Relaxed structures from a DFT study of interstitial O near the interface of HfO2 on Si(001)

They can include metastable forms and reference structures, such as a clean host or a free molecule. Learned potentials proposed many of the starting structures, and made any amorphous part.

A periodic cell (H4Hf39O91Si104), relaxed in r2SCAN:
238
Lattice="10.8885 0 0 0 10.8885 0 -0.3885 -0.5417 31.6355" pbc="T T T"
O 1.347 9.323 0.149
O 1.223 4.13 0.257
Si 7.658 8.358 0.363
Si 0.181 10.455 0.395
Si 5.381 10.694 0.42
Si 2.432 3.048 0.52
Si 0.008 5.163 0.644
Si 7.471 3.152 0.709
Si 5.85 4.947 0.713
Si 2.415 8.193 0.664
Si 1.266 1.286 1.66
Si 9.349 9.445 1.679
Si 6.569 1.311 1.826
Si 9.333 3.985 1.9
Si 4.002 4.071 1.914
Si 6.725 6.766 1.879
Si 3.954 9.469 1.857
Si 1.173 6.718 1.954
Si 8.042 -0.05 3.094
Si 10.756 2.569 3.127
Si 2.581 -0.017 3.154
Si 5.308 8.094 3.209
Si 10.657 8.119 3.183
Si 5.251 2.627 3.266
Si 2.617 5.412 3.257
Si 8.085 5.432 3.265
Si 9.389 1.268 4.524
Si 1.223 3.98 4.511
Si 1.189 9.489 4.499
Si 6.694 9.483 4.508
Si 3.91 1.278 4.603
Si 6.665 4.032 4.552
Si 3.943 6.774 4.608
Si 9.417 6.756 4.625
Si 5.321 -0.077 5.903
Si 10.733 -0.075 5.903
Si 2.566 2.659 5.926
Si 8.039 2.655 5.886
Si 5.309 5.386 5.929
Si 10.792 5.361 5.91
Si 2.548 8.137 5.906
Si 8.015 8.114 5.905
Si 1.207 1.293 7.26
Si 6.675 1.296 7.267
Si 3.949 4.018 7.28
Si 9.401 4.017 7.25
Si 1.235 6.734 7.291
Si 6.663 6.766 7.275
Si 9.386 9.435 7.265
Si 3.941 9.468 7.263
Si 2.584 -0.054 8.609
Si 8.016 -0.112 8.607
Si 5.317 2.661 8.642
Si 10.756 2.66 8.612
Si 8.046 5.398 8.595
Si 5.283 8.104 8.637
Si 10.735 8.086 8.646
Si 2.615 5.384 8.651
Si 9.419 1.231 9.906
Si 3.929 1.296 9.991
Si 1.246 4.005 9.984
Si 6.706 4.052 9.965
Si 3.973 6.736 10.035
Si 9.37 6.725 10.018
Si 1.248 9.453 9.967
Si 6.629 9.462 10.013
Si 8.083 2.611 11.199
Si -0.093 -0.061 11.313
Si -0.087 5.385 11.337
Si 5.264 -0.044 11.382
Si 2.589 2.65 11.379
Si 5.35 5.371 11.392
Si 2.593 8.121 11.362
Si 7.96 8.067 11.372
Si 6.629 1.435 12.613
Si 9.582 3.803 12.553
Si 9.367 9.484 12.584
Si 3.955 4.026 12.726
Si 1.252 6.756 12.724
Si 1.267 1.25 12.763
Si 6.554 6.803 12.84
Si 3.884 9.492 12.784
O 8.446 4.423 13.53
Si 8.004 0.042 13.81
Si 10.682 8.135 13.961
Si -0.022 2.639 14.128
Si 5.301 2.716 14.137
Si 2.658 5.412 14.093
Si 2.571 -0.052 14.213
Si 5.167 8.13 14.174
Si 7.752 5.562 14.45
Si 6.659 9.628 15.157
Si 9.236 1.365 15.283
Si 1.088 9.433 15.441
Si 1.298 4.101 15.492
Si 9.436 6.831 15.472
Si 3.973 1.343 15.566
Si 6.464 4.065 15.743
Si 3.879 6.74 15.665
Si 8.08 8.404 16.471
Si 10.296 -0.237 16.57
Si 0.298 5.859 16.721
Si 1.933 7.624 16.673
Si 5.552 0.026 16.763
Si 7.681 2.341 16.8
Si 2.862 2.979 16.898
Si 5.028 5.217 17.195
O 9.133 9.556 17.222
O 6.664 1.126 17.334
O 6.949 7.681 17.349
O 3.904 4.051 17.69
O 10.559 0.461 18.038
H 8.416 2.852 17.984
O 4.992 9.933 17.972
H 2.117 8.025 18.087
O 2.265 2.266 18.233
O -0.036 5.389 18.229
O 5.663 5.806 18.584
Hf 5.947 8.037 19.058
Hf 9.199 10.266 19.326
O 7.696 9.01 19.419
Hf 0.959 1.416 19.481
O 3.878 7.933 19.589
O 1.643 10.312 19.554
Hf 3.651 10.041 19.707
O 10.544 2.863 19.811
O 8.549 6.177 19.848
O 8.058 0.935 19.899
O 4.308 1.104 19.93
O 5.956 3.054 20.035
Hf 10.084 4.882 19.983
Hf 3.923 3.209 20.22
O 10.096 8.77 20.306
O 2.461 4.591 20.494
Hf 6.808 4.991 20.467
O 5.467 9.764 20.627
O 8.478 3.807 20.678
O 10.457 0.4 20.806
Hf 6.22 0.935 20.782
O 6.497 7.166 20.772
O 2.072 2.007 21.072
O 4.794 5.091 21.078
Hf 3.317 6.65 21.147
Hf 8.37 7.882 21.183
Hf 9.185 2.039 21.402
Hf 0.838 9.604 21.484
O 0.327 5.306 21.551
O 1.502 7.672 21.587
O 2.93 10.106 21.639
O 7.614 9.921 21.891
O 7.282 1.976 22.197
O 4.038 2.906 22.252
Hf 1.641 3.84 22.293
O 4.395 7.705 22.34
O 9.12 6.373 22.42
O 6.883 4.964 22.512
O -0.244 2.857 22.575
O 5.227 0.495 22.652
Hf 3.184 0.897 22.753
Hf 5.688 9.14 22.757
O 3.015 5.467 22.942
O 10.164 8.761 22.853
Hf 0.143 6.793 23.008
Hf 4.995 4.557 23.238
O 1.054 -0.222 23.274
O 7.406 7.993 23.26
O 9.202 0.804 23.407
O 2.023 2.288 23.688
Hf 8.608 9.786 23.726
Hf 7.824 6.037 24.027
Hf 0.194 1.507 24.099
Hf 6.772 1.517 24.109
O 0.85 5.07 24.068
O 5.96 3.272 24.426
O 1.622 7.761 24.35
O 6.665 10.384 24.435
O 3.291 -0.219 24.502
O 5.716 6.024 24.521
O 9.922 6.684 24.845
O 4.959 8.62 24.759
Hf 2.604 6.027 24.957
O 3.652 4.276 25.097
O 8.539 4.444 25.221
Hf 1.65 9.607 25.272
O 0.246 2.888 25.55
O 5.126 1.357 25.608
O 8.857 9.643 25.714
O 0.716 0.427 25.804
O 7.99 1.541 25.774
Hf 10.509 4.831 25.776
O 7.644 7.068 25.853
Hf 4.775 10.299 25.905
Hf 5.667 7.285 26.104
Hf 4.389 3.028 26.405
O 3.654 6.861 26.496
O 1.403 5.69 26.556
Hf 9.401 7.796 26.58
O 0.341 8.735 26.737
O 3.047 9.514 26.793
Hf 7.8 3.313 26.86
O 5.945 4.22 26.9
O 6.225 9.225 27.056
Hf 8.008 -0.109 27.321
O 2.511 2.72 27.343
Hf 0.481 1.851 27.369
O 9.776 3.407 27.367
O 9.888 6.018 27.519
O 9.818 0.523 27.876
O 4.493 0.342 27.952
O 7.095 1.724 28.028
Hf 2.337 6.692 28.13
O 6.115 6.756 28.114
O 8.89 8.923 28.223
O 1.436 0.243 28.556
O 3.68 5.31 28.684
Hf -0.068 9.743 28.687
O 4.737 2.974 28.756
O 7.828 4.347 28.752
Hf 3.124 9.951 28.818
Hf 5.862 4.914 28.884
Hf 10.097 4.649 29.027
O 1.642 8.484 29.004
O 0.537 2.997 29.099
O 6.935 -0.421 29.198
Hf 2.515 3.638 29.157
O 1.204 5.389 29.189
O 4.381 8.458 29.244
Hf 6.368 8.499 29.182
Hf 5.633 1.189 29.287
O 7.499 7.342 30.468
O 10.221 10.234 30.522
O 4.439 -0.032 30.655
O 2.803 2.414 30.72
O 5.361 4.856 30.799
H 7.284 2.274 30.863
O 9.785 5.116 30.927
H 2.673 6.977 31.139
O 6.109 9.003 31.562

A periodic cell (H4Hf39O91Si104), relaxed in r2SCAN:
238
Lattice="10.8885 0 0 0 10.8885 0 -0.3885 -0.5417 31.6355" pbc="T T T"
O 1.321 9.364 0.15
O 1.177 4.156 0.263
Si 7.631 8.389 0.38
Si 0.15 10.493 0.391
Si 5.35 10.714 0.419
Si 2.393 3.085 0.532
Si 10.857 5.201 0.639
Si 7.433 3.191 0.723
Si 5.817 4.987 0.713
Si 2.381 8.231 0.676
Si 1.222 1.328 1.666
Si 9.315 9.493 1.681
Si 6.521 1.349 1.826
Si 9.29 4.04 1.912
Si 3.958 4.126 1.911
Si 6.682 6.807 1.888
Si 3.915 9.513 1.87
Si 1.125 6.762 1.954
Si 8.001 -0.005 3.095
Si 10.713 2.618 3.131
Si 2.537 0.032 3.162
Si 5.269 8.139 3.218
Si 10.613 8.169 3.185
Si 5.199 2.676 3.259
Si 2.572 5.461 3.257
Si 8.037 5.484 3.283
Si 9.339 1.319 4.525
Si 1.175 4.036 4.513
Si 1.139 9.542 4.503
Si 6.653 9.534 4.513
Si 3.86 1.34 4.608
Si 6.604 4.079 4.553
Si 3.893 6.824 4.609
Si 9.366 6.824 4.638
Si 5.279 -0.014 5.895
Si 10.683 -0.02 5.91
Si 2.509 2.717 5.934
Si 7.978 2.703 5.88
Si 5.25 5.435 5.934
Si 10.74 5.42 5.908
Si 2.5 8.192 5.901
Si 7.973 8.187 5.933
Si 9.33 4.076 7.229
Si 3.89 9.538 7.242
Si 6.628 1.346 7.277
Si 1.144 1.358 7.269
Si 3.884 4.075 7.297
Si 1.182 6.8 7.284
Si 6.609 6.817 7.272
Si 9.336 9.523 7.306
Si 2.537 0.009 8.599
Si 5.262 2.706 8.64
Si 10.66 2.724 8.6
Si 7.987 5.445 8.593
Si 5.236 8.184 8.606
Si 7.977 -0.009 8.673
Si 2.535 5.447 8.659
Si 10.695 8.15 8.652
Si 3.874 1.349 9.994
Si 9.349 1.377 10.007
Si 1.108 4.081 9.966
Si 6.641 4.096 9.963
Si 3.909 6.837 9.986
Si 9.32 6.777 10.001
Si 1.199 9.538 9.966
Si 6.577 9.512 10.016
Si -0.132 0.022 11.335
Si 2.459 2.71 11.298
Si 8.005 2.77 11.349
Si 5.29 5.47 11.306
Si 2.546 8.193 11.342
Si 5.21 -0.011 11.385
Si 10.683 5.436 11.382
Si 7.922 8.1 11.359
Si 3.692 4.274 12.517
Si 6.614 1.406 12.641
Si 9.337 9.521 12.57
Si 1.146 6.873 12.68
Si 1.215 1.345 12.793
Si 9.368 4.062 12.792
Si 6.616 6.717 12.813
Si 3.886 9.488 12.786
O 4.37 3.441 13.736
Si 8.005 0.034 13.83
Si 2.517 5.558 14.041
Si 10.645 8.205 13.957
Si 5.226 8.085 14.14
Si 2.58 -0.025 14.202
Si -0.115 2.73 14.168
Si 8.006 5.347 14.222
Si 5.495 2.482 14.402
Si 6.716 9.56 15.166
Si 9.285 1.293 15.314
Si 9.502 6.748 15.398
Si 1.149 9.405 15.42
Si 1.354 4.088 15.481
Si 3.941 6.695 15.61
Si 4.022 1.168 15.693
Si 6.75 3.971 15.748
Si 8.149 8.303 16.44
Si 10.364 10.567 16.566
Si 0.371 5.838 16.71
Si 2.015 7.598 16.65
Si 5.626 -0.099 16.827
Si 7.799 2.216 16.898
Si 2.951 2.93 16.878
Si 5.178 5.162 17.108
O 9.209 9.454 17.204
O 7.02 7.6 17.334
O 6.717 1.032 17.384
O 4.061 3.984 17.568
O 10.61 0.396 18.03
H 2.189 8.056 18.048
O 5.094 9.795 18.032
H 8.537 2.662 18.098
O -0.011 5.395 18.217
O 2.328 2.324 18.263
O 5.724 5.748 18.541
Hf 5.995 7.956 19.03
Hf 9.244 10.206 19.313
O 7.73 8.958 19.412
Hf 1.015 1.379 19.463
O 3.924 7.862 19.593
O 1.697 10.277 19.551
Hf 3.699 9.968 19.73
O 10.593 2.82 19.797
O 8.588 6.129 19.85
O 8.103 0.871 19.904
O 4.354 1.038 19.913
O 5.994 2.998 20.034
Hf 10.128 4.841 19.966
Hf 3.963 3.15 20.218
O 10.13 8.724 20.311
O 2.5 4.541 20.487
Hf 6.847 4.936 20.461
O 8.522 3.757 20.664
O 5.498 9.708 20.666
O 10.505 0.359 20.788
Hf 6.263 0.869 20.787
O 6.531 7.106 20.763
O 2.112 1.954 21.069
O 4.832 5.04 21.066
Hf 3.352 6.598 21.146
Hf 8.392 7.836 21.179
Hf 9.226 1.99 21.391
O 0.36 5.268 21.54
Hf 0.873 9.568 21.485
O 1.537 7.633 21.584
O 2.968 10.054 21.65
O 7.643 9.888 21.893
O 7.322 1.928 22.191
O 4.073 2.86 22.247
Hf 1.673 3.799 22.283
O 4.433 7.647 22.346
O 9.153 6.339 22.421
O 6.919 4.924 22.506
O -0.207 2.816 22.564
O 5.257 0.462 22.66
Hf 3.213 0.856 22.757
Hf 5.712 9.096 22.765
O 3.046 5.415 22.939
O 10.203 8.73 22.859
Hf 0.175 6.758 23.002
Hf 5.032 4.517 23.233
O 1.09 -0.251 23.268
O 7.433 7.955 23.254
O 9.244 0.762 23.4
O 2.056 2.255 23.686
Hf 8.638 9.751 23.722
Hf 7.853 6.003 24.023
Hf 0.226 1.474 24.096
Hf 6.794 1.48 24.1
O 0.874 5.035 24.062
O 1.652 7.723 24.349
O 6.007 3.243 24.419
O 6.693 10.346 24.441
O 3.314 -0.258 24.504
O 5.743 5.988 24.517
O 9.949 6.653 24.843
O 4.978 8.586 24.764
Hf 2.631 5.986 24.953
O 3.681 4.234 25.097
O 8.562 4.415 25.215
Hf 1.671 9.57 25.274
O 0.268 2.858 25.546
O 5.139 1.329 25.595
O 8.882 9.613 25.711
O 0.74 0.395 25.802
O 8.012 1.508 25.767
Hf 10.531 4.8 25.772
O 7.666 7.039 25.848
Hf 4.796 10.269 25.905
Hf 5.689 7.25 26.101
Hf 4.397 2.988 26.414
O 3.674 6.83 26.49
O 1.426 5.657 26.551
Hf 9.424 7.769 26.576
O 0.366 8.701 26.738
Hf 7.81 3.284 26.846
O 3.066 9.483 26.795
O 5.951 4.187 26.899
O 6.245 9.195 27.056
Hf 8.024 -0.139 27.312
O 2.523 2.691 27.347
Hf 0.493 1.824 27.366
O 9.786 3.378 27.359
O 9.907 5.988 27.512
O 4.507 0.323 27.942
O 9.832 0.495 27.866
O 7.104 1.697 28.015
Hf 2.349 6.674 28.122
O 6.133 6.731 28.114
O 8.913 8.896 28.22
O 1.446 0.222 28.557
O 7.839 4.321 28.743
O 3.689 5.29 28.676
Hf -0.059 9.721 28.696
O 4.747 2.951 28.774
Hf 3.134 9.934 28.818
Hf 5.872 4.889 28.881
Hf 10.103 4.626 29.021
O 1.651 8.466 29.01
O 0.544 2.979 29.093
O 6.948 -0.445 29.196
Hf 2.519 3.626 29.155
O 1.214 5.372 29.185
O 4.385 8.435 29.24
Hf 6.368 8.48 29.178
Hf 5.649 1.165 29.28
O 7.49 7.361 30.493
O 10.202 10.259 30.511
O 4.418 -0.035 30.637
O 2.779 2.436 30.742
O 5.362 4.882 30.794
H 7.257 2.314 30.877
O 9.765 5.136 30.906
H 2.65 7.008 31.161
O 6.079 9.023 31.577

A periodic cell (H4Hf39O91Si104), relaxed in r2SCAN:
238
Lattice="10.8885 0 0 0 10.8885 0 -0.3885 -0.5417 31.6355" pbc="T T T"
O 1.314 9.363 0.152
O 1.177 4.159 0.268
Si 7.628 8.394 0.383
Si 0.144 10.494 0.392
Si 5.346 10.717 0.42
Si 2.392 3.085 0.539
Si 10.855 5.202 0.643
Si 7.431 3.193 0.725
Si 5.814 4.987 0.714
Si 2.376 8.232 0.678
Si 1.217 1.329 1.667
Si 9.311 9.495 1.688
Si 6.518 1.352 1.829
Si 9.287 4.043 1.915
Si 3.958 4.126 1.919
Si 6.674 6.811 1.885
Si 3.91 9.516 1.869
Si 1.122 6.763 1.96
Si 7.997 0 3.1
Si 10.71 2.62 3.134
Si 2.532 0.034 3.163
Si 5.264 8.143 3.217
Si 10.611 8.17 3.192
Si 5.202 2.678 3.27
Si 2.57 5.462 3.263
Si 8.03 5.492 3.278
Si 9.336 1.325 4.531
Si 1.172 4.036 4.519
Si 1.136 9.546 4.507
Si 6.645 9.538 4.515
Si 3.853 1.339 4.612
Si 6.609 4.09 4.558
Si 3.891 6.83 4.613
Si 9.356 6.825 4.639
Si 5.27 -0.015 5.902
Si 10.68 -0.015 5.915
Si 2.506 2.717 5.944
Si 7.989 2.72 5.887
Si 5.249 5.441 5.939
Si 10.729 5.419 5.908
Si 2.496 8.195 5.906
Si 7.965 8.192 5.932
Si 1.143 1.355 7.283
Si 6.617 1.373 7.259
Si 3.879 4.086 7.3
Si 9.353 4.071 7.262
Si 1.163 6.803 7.277
Si 6.612 6.819 7.278
Si 3.885 9.533 7.257
Si 9.325 9.53 7.304
Si 2.53 0.005 8.616
Si 7.968 0.03 8.64
Si 5.259 2.721 8.643
Si 2.504 5.448 8.649
Si 7.997 5.452 8.601
Si 5.228 8.168 8.62
Si 10.695 2.722 8.651
Si 10.683 8.153 8.65
Si 3.864 1.366 9.995
Si 9.337 1.376 10.018
Si 1.161 4.075 10.036
Si 6.645 4.111 9.967
Si 3.864 6.818 9.981
Si 9.331 6.776 10.015
Si 1.177 9.532 9.978
Si 6.569 9.563 9.966
Si 5.221 5.428 11.289
Si 7.921 8.174 11.281
Si 5.205 0.014 11.36
Si 10.732 0.01 11.353
Si 2.535 2.712 11.406
Si 8 2.778 11.357
Si 10.704 5.433 11.414
Si 2.525 8.187 11.354
Si 6.579 1.438 12.631
Si 6.386 6.961 12.598
Si 9.337 9.49 12.6
Si 3.952 4.058 12.737
Si 1.239 6.781 12.726
Si 1.179 1.353 12.802
Si 9.41 4.024 12.814
Si 3.797 9.593 12.758
Si 7.983 0.053 13.817
O 7.146 6.142 13.777
Si 10.676 8.118 13.978
Si 2.654 5.431 14.101
Si 5.108 8.21 14.083
Si 2.509 0.025 14.208
Si -0.105 2.722 14.214
Si 5.304 2.708 14.154
Si 8.223 5.15 14.484
Si 6.696 9.555 15.13
Si 9.251 1.294 15.323
Si 1.134 9.4 15.422
Si 1.348 4.103 15.55
Si 9.594 6.721 15.544
Si 3.998 1.298 15.582
Si 3.986 6.727 15.605
Si 6.657 3.887 15.74
Si 8.127 8.297 16.43
Si 10.342 10.567 16.56
Si 2.094 7.654 16.669
Si 5.567 -0.092 16.761
Si 0.479 5.895 16.822
Si 7.701 2.162 16.891
Si 2.943 2.955 16.909
Si 5.191 5.185 17.114
O 9.174 9.469 17.192
O 6.973 7.636 17.321
O 6.675 0.958 17.419
O 4.041 4.035 17.577
O 10.605 0.396 18.022
H 2.306 8.172 18.036
O 4.978 9.817 17.955
H 8.429 2.702 18.063
O 2.379 2.317 18.307
O 0.115 5.439 18.327
O 5.755 5.747 18.548
Hf 5.983 7.969 19.043
Hf 9.237 10.206 19.305
O 7.728 8.954 19.407
Hf 1.006 1.38 19.466
O 1.68 10.276 19.549
O 3.919 7.849 19.6
Hf 3.68 9.964 19.707
O 10.584 2.821 19.785
O 8.593 6.124 19.841
O 8.101 0.872 19.897
O 4.339 1.027 19.932
O 5.983 2.988 20.025
Hf 10.134 4.842 20.002
Hf 3.95 3.14 20.213
O 10.127 8.723 20.301
O 2.493 4.53 20.502
Hf 6.843 4.931 20.452
O 5.498 9.696 20.618
O 8.514 3.753 20.674
O 10.498 0.358 20.785
Hf 6.256 0.862 20.773
O 6.534 7.103 20.758
O 2.097 1.942 21.078
O 4.828 5.032 21.06
Hf 3.342 6.586 21.148
Hf 8.398 7.83 21.173
Hf 9.217 1.984 21.391
Hf 0.867 9.561 21.481
O 0.367 5.256 21.571
O 1.529 7.625 21.586
O 2.959 10.041 21.641
O 7.631 9.878 21.886
O 7.312 1.917 22.184
O 4.062 2.853 22.249
Hf 1.68 3.785 22.302
O 4.431 7.639 22.339
O 9.153 6.329 22.415
O 6.913 4.925 22.501
O 5.252 0.44 22.644
O -0.209 2.804 22.564
Hf 3.209 0.842 22.747
O 10.19 8.719 22.85
Hf 5.708 9.086 22.753
O 3.05 5.41 22.947
Hf 0.175 6.752 23.012
Hf 5.032 4.509 23.23
O 1.079 -0.265 23.269
O 7.43 7.947 23.25
O 9.232 0.756 23.398
O 2.054 2.235 23.695
Hf 8.629 9.742 23.718
Hf 7.849 5.996 24.02
Hf 0.219 1.462 24.097
Hf 6.793 1.472 24.096
O 0.879 5.026 24.075
O 6.014 3.237 24.412
O 1.65 7.714 24.353
O 6.687 10.339 24.437
O 3.311 -0.273 24.496
O 5.739 5.978 24.518
O 9.946 6.646 24.844
O 4.98 8.577 24.756
Hf 2.633 5.976 24.96
O 3.679 4.222 25.103
O 8.561 4.41 25.215
Hf 1.668 9.563 25.274
O 0.26 2.848 25.546
O 5.133 1.324 25.584
O 8.88 9.607 25.708
O 0.739 0.388 25.805
O 8.008 1.502 25.765
Hf 10.529 4.793 25.775
O 7.664 7.033 25.846
Hf 4.794 10.262 25.896
Hf 5.688 7.244 26.099
Hf 4.39 2.975 26.42
O 3.673 6.826 26.495
O 1.424 5.65 26.557
Hf 9.421 7.763 26.577
O 0.363 8.695 26.74
Hf 7.806 3.28 26.842
O 3.065 9.479 26.793
O 5.945 4.177 26.899
O 6.243 9.191 27.053
Hf 8.02 -0.143 27.31
Hf 0.488 1.819 27.367
O 2.517 2.685 27.351
O 9.781 3.373 27.361
O 9.904 5.983 27.514
O 4.504 0.323 27.937
O 9.829 0.488 27.866
O 7.1 1.692 28.012
Hf 2.346 6.669 28.126
O 6.132 6.726 28.114
O 8.908 8.89 28.219
O 1.442 0.216 28.559
O 7.834 4.316 28.741
O 3.684 5.285 28.68
Hf -0.062 9.715 28.697
O 4.742 2.946 28.775
Hf 3.133 9.931 28.814
Hf 5.868 4.884 28.88
Hf 10.097 4.621 29.023
O 1.65 8.463 29.011
O 0.538 2.973 29.096
O 6.945 -0.448 29.194
Hf 2.513 3.622 29.159
O 1.209 5.368 29.19
O 4.386 8.435 29.241
Hf 6.368 8.476 29.177
Hf 5.646 1.161 29.278
O 7.49 7.365 30.496
O 10.196 10.255 30.511
O 4.416 -0.034 30.636
O 2.776 2.437 30.748
O 5.359 4.878 30.793
H 7.258 2.314 30.88
O 9.762 5.133 30.908
H 2.642 7.009 31.161
O 6.078 9.028 31.578

A periodic cell (H4Hf39O91Si104), relaxed in HSE06:
238
Lattice="10.8885 0 0 0 10.8885 0 -0.3885 -0.5417 31.6355" pbc="T T T"
O 1.324 9.371 0.182
O 1.175 4.156 0.304
Si 7.63 8.41 0.403
Si 0.153 10.5 0.403
Si 5.36 10.732 0.443
Si 2.394 3.091 0.561
Si 5.823 4.989 0.735
Si 10.859 5.206 0.657
Si 2.382 8.243 0.712
Si 7.435 3.201 0.768
Si 1.219 1.335 1.685
Si 9.318 9.505 1.702
Si 6.522 1.358 1.863
Si 3.963 4.13 1.936
Si 9.293 4.055 1.938
Si 6.677 6.821 1.898
Si 3.917 9.531 1.89
Si 1.123 6.767 1.978
Si 8.005 0.005 3.118
Si 10.714 2.627 3.149
Si 2.535 0.044 3.179
Si 5.267 8.151 3.231
Si 10.611 8.176 3.205
Si 5.202 2.685 3.289
Si 2.574 5.467 3.276
Si 8.032 5.503 3.291
Si 9.341 1.332 4.544
Si 1.177 4.04 4.529
Si 6.65 9.542 4.526
Si 1.139 9.551 4.515
Si 3.853 1.347 4.628
Si 6.612 4.098 4.566
Si 3.894 6.836 4.622
Si 9.357 6.833 4.652
Si 5.272 -0.011 5.908
Si 10.684 -0.011 5.922
Si 7.99 2.727 5.892
Si 5.251 5.447 5.944
Si 10.731 5.423 5.913
Si 2.497 8.2 5.911
Si 7.966 8.198 5.943
Si 2.507 2.723 5.955
Si 1.144 1.358 7.288
Si 6.619 1.377 7.26
Si 3.882 4.091 7.304
Si 9.355 4.074 7.264
Si 1.165 6.806 7.278
Si 6.614 6.823 7.283
Si 3.886 9.536 7.258
Si 9.328 9.535 7.308
Si 2.531 0.006 8.614
Si 7.969 0.034 8.638
Si 5.26 2.723 8.642
Si 10.695 2.724 8.65
Si 2.505 5.451 8.647
Si 7.998 5.454 8.599
Si 5.228 8.171 8.618
Si 10.685 8.155 8.649
Si 3.866 1.366 9.989
Si 9.338 1.377 10.014
Si 1.163 4.076 10.029
Si 6.646 4.112 9.961
Si 3.864 6.821 9.976
Si 9.333 6.777 10.01
Si 1.179 9.534 9.973
Si 6.569 9.567 9.958
Si 10.731 0.01 11.344
Si 8.001 2.778 11.348
Si 5.219 5.427 11.279
Si 2.525 8.188 11.346
Si 7.92 8.176 11.266
Si 5.204 0.013 11.353
Si 2.534 2.709 11.394
Si 10.705 5.433 11.405
Si 6.579 1.438 12.619
Si 6.386 6.963 12.581
Si 9.335 9.489 12.586
Si 3.949 4.055 12.719
Si 1.239 6.781 12.713
Si 3.796 9.592 12.748
Si 1.179 1.351 12.788
Si 9.413 4.021 12.801
Si 7.981 0.049 13.801
O 7.153 6.146 13.753
Si 10.674 8.118 13.959
Si 5.301 2.708 14.134
Si 2.651 5.427 14.08
Si 5.107 8.206 14.066
Si 2.506 0.022 14.194
Si -0.104 2.719 14.197
Si 8.223 5.153 14.462
Si 6.691 9.554 15.115
Si 9.253 1.288 15.303
Si 1.13 9.395 15.403
Si 1.347 4.102 15.527
Si 9.59 6.726 15.522
Si 3.996 1.298 15.558
Si 3.981 6.719 15.579
Si 6.653 3.893 15.711
Si 8.126 8.302 16.414
Si 10.34 10.561 16.547
Si 2.089 7.64 16.639
Si 5.561 -0.088 16.741
Si 0.47 5.888 16.796
Si 7.696 2.164 16.853
Si 2.942 2.955 16.885
Si 5.188 5.184 17.092
O 9.171 9.469 17.179
O 6.974 7.652 17.311
O 6.67 0.967 17.379
O 4.041 4.033 17.542
O 4.976 9.835 17.946
O 10.607 0.385 18.009
H 8.418 2.696 18.031
H 2.315 8.15 18.006
O 2.372 2.311 18.275
O 0.095 5.43 18.296
O 5.749 5.75 18.523
Hf 5.987 7.97 19.033
Hf 9.239 10.204 19.297
O 7.736 8.946 19.407
Hf 1.014 1.379 19.45
O 1.69 10.282 19.54
O 3.924 7.863 19.592
Hf 3.691 9.974 19.708
O 10.588 2.816 19.778
O 8.103 0.863 19.9
O 4.345 1.036 19.944
O 8.602 6.117 19.851
O 5.985 2.988 20.045
Hf 10.141 4.836 19.986
Hf 3.956 3.147 20.227
O 10.124 8.731 20.304
O 2.503 4.541 20.505
Hf 6.85 4.929 20.46
O 5.506 9.704 20.614
O 8.524 3.75 20.664
O 6.54 7.093 20.739
O 10.507 0.359 20.767
Hf 6.26 0.866 20.781
O 2.105 1.956 21.06
O 4.834 5.035 21.062
Hf 3.35 6.594 21.146
Hf 8.397 7.826 21.168
Hf 9.226 1.982 21.381
Hf 0.867 9.563 21.474
O 0.365 5.256 21.562
O 1.531 7.628 21.583
O 2.957 10.049 21.633
O 7.63 9.87 21.891
O 7.328 1.906 22.193
O 4.055 2.864 22.253
Hf 1.681 3.792 22.297
O 4.439 7.647 22.332
O 9.157 6.338 22.421
O 6.917 4.923 22.505
O 5.252 0.445 22.644
O -0.202 2.8 22.555
Hf 3.206 0.844 22.742
Hf 5.713 9.091 22.757
O 3.055 5.423 22.943
O 10.201 8.724 22.85
Hf 0.176 6.755 23.007
Hf 5.032 4.519 23.231
O 7.433 7.946 23.245
O 1.094 -0.259 23.262
O 9.253 0.744 23.394
O 2.054 2.237 23.681
Hf 8.632 9.74 23.714
Hf 7.856 5.996 24.024
Hf 0.225 1.464 24.09
Hf 6.783 1.473 24.102
O 0.885 5.033 24.071
O 5.985 3.229 24.415
O 1.649 7.717 24.353
O 6.692 10.341 24.428
O 3.322 -0.276 24.491
O 5.756 5.977 24.523
O 9.95 6.64 24.844
O 4.994 8.573 24.761
Hf 2.631 5.984 24.956
O 3.684 4.237 25.095
O 8.567 4.408 25.225
Hf 1.676 9.569 25.266
O 0.263 2.846 25.544
O 5.138 1.316 25.598
O 8.879 9.6 25.705
O 0.752 0.393 25.795
O 8.001 1.501 25.766
Hf 10.535 4.792 25.775
O 7.674 7.033 25.846
Hf 4.801 10.255 25.896
Hf 5.7 7.239 26.106
Hf 4.403 2.985 26.402
O 3.679 6.823 26.493
O 1.432 5.652 26.554
Hf 9.434 7.762 26.572
O 0.365 8.707 26.733
O 3.073 9.482 26.786
Hf 7.823 3.275 26.86
O 5.96 4.161 26.911
O 6.245 9.177 27.054
Hf 8.039 -0.148 27.312
O 2.536 2.683 27.349
Hf 0.507 1.817 27.362
O 9.801 3.378 27.363
O 9.919 5.982 27.515
O 4.524 0.302 27.944
O 9.848 0.485 27.861
O 7.131 1.683 28.028
Hf 2.357 6.653 28.122
O 6.135 6.716 28.124
O 8.928 8.894 28.213
O 1.456 0.21 28.555
O 7.846 4.311 28.744
O 3.698 5.271 28.68
Hf -0.049 9.715 28.695
O 4.756 2.931 28.784
Hf 3.142 9.922 28.801
Hf 5.874 4.868 28.892
Hf 10.117 4.619 29.025
O 1.663 8.452 28.995
O 0.557 2.971 29.087
O 6.96 -0.461 29.186
Hf 2.529 3.61 29.164
O 1.23 5.355 29.19
Hf 6.373 8.471 29.178
Hf 5.665 1.147 29.277
O 4.397 8.443 29.256
O 7.487 7.384 30.518
O 10.222 10.249 30.518
O 4.45 -0.017 30.656
O 2.77 2.448 30.77
O 5.378 4.855 30.808
H 7.262 2.317 30.927
O 9.784 5.124 30.912
H 2.647 7.021 31.197
O 6.088 9.044 31.614
